Relaxed structures: P-31m Ta2N(10-10) on Fm-3m Ni(110)

2 cells of Ta2N(10-10) on 6 of Ni(110), with [0001] along [1-10]; the film is strained by −0.4% and −1.4% in the plane and +0.8% along its normal. The learned potential PET-MAD placed the film on the substrate, for up to three pairs of terminations. DFT then relaxed up to 6 Å on each side of the interface, with the rest of the substrate held and the rest of the film rigid, and the same atoms of each slab alone.

The interface (18 N, 60 Ni and 36 Ta atoms), relaxed in r2SCAN+rVV10:
114
Lattice="4.9059 0 0 0 10.407 0 0 0 38.4" pbc="T T F"
Ni 1.226 1.734 6.618
Ni 3.679 1.734 6.618
Ni 1.226 5.203 6.618
Ni 3.679 5.203 6.618
Ni 1.226 8.672 6.618
Ni 3.679 8.672 6.618
Ni 0 0 7.845
Ni 2.453 0 7.845
Ni 0 3.469 7.845
Ni 2.453 3.469 7.845
Ni 0 6.938 7.845
Ni 2.453 6.938 7.845
Ni 1.226 1.734 9.071
Ni 3.679 1.734 9.071
Ni 1.226 5.203 9.071
Ni 3.679 5.203 9.071
Ni 1.226 8.672 9.071
Ni 3.679 8.672 9.071
Ni 0 0 10.298
Ni 2.453 0 10.298
Ni 0 3.469 10.298
Ni 2.453 3.469 10.298
Ni 0 6.938 10.298
Ni 2.453 6.938 10.298
Ni 1.226 1.734 11.524
Ni 3.679 1.734 11.524
Ni 1.226 5.203 11.524
Ni 3.679 5.203 11.524
Ni 1.226 8.672 11.524
Ni 3.679 8.672 11.524
Ni 0.002 0.006 12.745
Ni 2.452 0.006 12.736
Ni 2.453 6.933 12.736
Ni 4.904 6.932 12.746
Ni 0 3.469 12.766
Ni 2.453 3.469 12.754
Ni 3.684 1.749 13.98
Ni 1.227 1.755 13.979
Ni 1.222 5.189 13.98
Ni 3.678 5.184 13.979
Ni 1.226 8.671 13.97
Ni 3.679 8.674 13.97
Ni 0.004 0.02 15.188
Ni 2.458 0.022 15.155
Ni 2.453 3.469 15.238
Ni 2.447 6.917 15.155
Ni 4.901 6.919 15.188
Ni 0 3.469 15.273
Ni 1.223 8.648 16.402
Ni 3.682 8.698 16.402
Ni 3.684 1.734 16.488
Ni 1.2 1.771 16.485
Ni 1.222 5.204 16.488
Ni 3.705 5.167 16.486
Ni 2.37 0.017 17.502
Ni 2.536 6.922 17.502
Ni 2.452 3.469 17.628
Ni 4.874 6.963 17.608
Ni 0.032 10.383 17.608
Ni 0 3.469 17.814
Ta 1.351 1.711 19.335
Ta 3.556 5.225 19.335
N 2.453 3.468 19.526
Ta 1.345 6.994 19.575
Ta 3.562 10.348 19.575
N 2.453 8.671 19.69
N 0.021 0.889 20.91
Ta 3.72 2.613 20.924
Ta 1.186 4.323 20.923
N 4.885 6.047 20.91
Ta 3.729 7.801 21.038
Ta 1.178 9.542 21.038
Ta 1.211 1.741 22.486
N 2.453 3.468 22.495
Ta 3.696 5.194 22.487
Ta 1.189 6.938 22.557
N 2.453 8.671 22.566
Ta 3.718 10.405 22.558
N 2.447 0.877 24.049
Ta 3.698 2.608 24.046
Ta 1.208 4.328 24.045
N 2.459 6.059 24.049
Ta 3.692 7.798 24.086
Ta 1.214 9.545 24.085
Ta 3.693 0.006 25.595
Ta 1.21 1.725 25.594
N 0.003 3.467 25.592
Ta 3.693 5.209 25.595
Ta 1.21 6.928 25.594
N 0.003 8.671 25.592
N 2.455 0.867 27.137
Ta 3.697 2.609 27.13
Ta 1.211 4.323 27.129
N 2.455 6.07 27.137
Ta 3.697 7.812 27.13
Ta 1.211 9.527 27.129
Ta 3.704 0.014 28.663
Ta 1.202 1.714 28.66
N 2.454 3.467 28.665
Ta 3.704 5.218 28.663
Ta 1.202 6.918 28.66
N 2.454 8.67 28.665
Ta 3.693 2.579 30.205
Ta 1.213 4.35 30.201
Ta 3.693 7.782 30.205
Ta 1.213 9.554 30.201
N 0.002 0.863 30.269
N 0.002 6.066 30.269
Ta 1.413 1.776 31.601
Ta 3.495 5.157 31.604
Ta 1.413 6.979 31.601
Ta 3.495 10.36 31.604
N 2.454 3.468 31.758
N 2.454 8.671 31.758

The strained slab of P-31m Ta2N(10-10) alone (18 N and 36 Ta atoms), relaxed in r2SCAN+rVV10:
54
Lattice="4.9059 0 0 0 10.407 0 0 0 25.6" pbc="T T F"
N 2.455 3.47 6.662
N 2.455 8.674 6.662
Ta 1.383 1.808 6.809
Ta 3.527 5.133 6.808
Ta 1.383 7.012 6.809
Ta 3.527 10.336 6.808
N 0.002 0.869 8.127
N 0.002 6.072 8.127
Ta 3.694 2.597 8.168
Ta 1.216 4.344 8.168
Ta 3.694 7.8 8.168
Ta 1.216 9.548 8.168
Ta 3.7 0.012 9.713
Ta 1.211 1.725 9.712
N 2.455 3.47 9.746
Ta 3.7 5.215 9.713
Ta 1.211 6.928 9.712
N 2.455 8.674 9.745
N 2.455 0.868 11.259
Ta 3.7 2.61 11.26
Ta 1.21 4.331 11.258
N 2.455 6.072 11.259
Ta 3.7 7.813 11.26
Ta 1.21 9.534 11.258
Ta 3.696 0.008 12.801
Ta 1.212 1.727 12.8
N 0.005 3.47 12.799
Ta 3.696 5.212 12.801
Ta 1.212 6.93 12.8
N 0.005 8.673 12.799
N 2.457 0.869 14.343
Ta 3.699 2.611 14.336
Ta 1.213 4.325 14.335
N 2.457 6.072 14.343
Ta 3.699 7.815 14.336
Ta 1.213 9.529 14.335
Ta 3.706 0.017 15.869
Ta 1.204 1.716 15.866
N 2.456 3.469 15.871
Ta 3.706 5.22 15.869
Ta 1.204 6.92 15.866
N 2.456 8.672 15.871
Ta 3.695 2.581 17.411
Ta 1.215 4.352 17.408
Ta 3.695 7.784 17.411
Ta 1.215 9.556 17.408
N 0.004 0.865 17.475
N 0.004 6.069 17.475
Ta 1.415 1.778 18.807
Ta 3.497 5.159 18.81
Ta 1.415 6.982 18.807
Ta 3.497 10.362 18.81
N 2.455 3.47 18.964
N 2.455 8.674 18.964
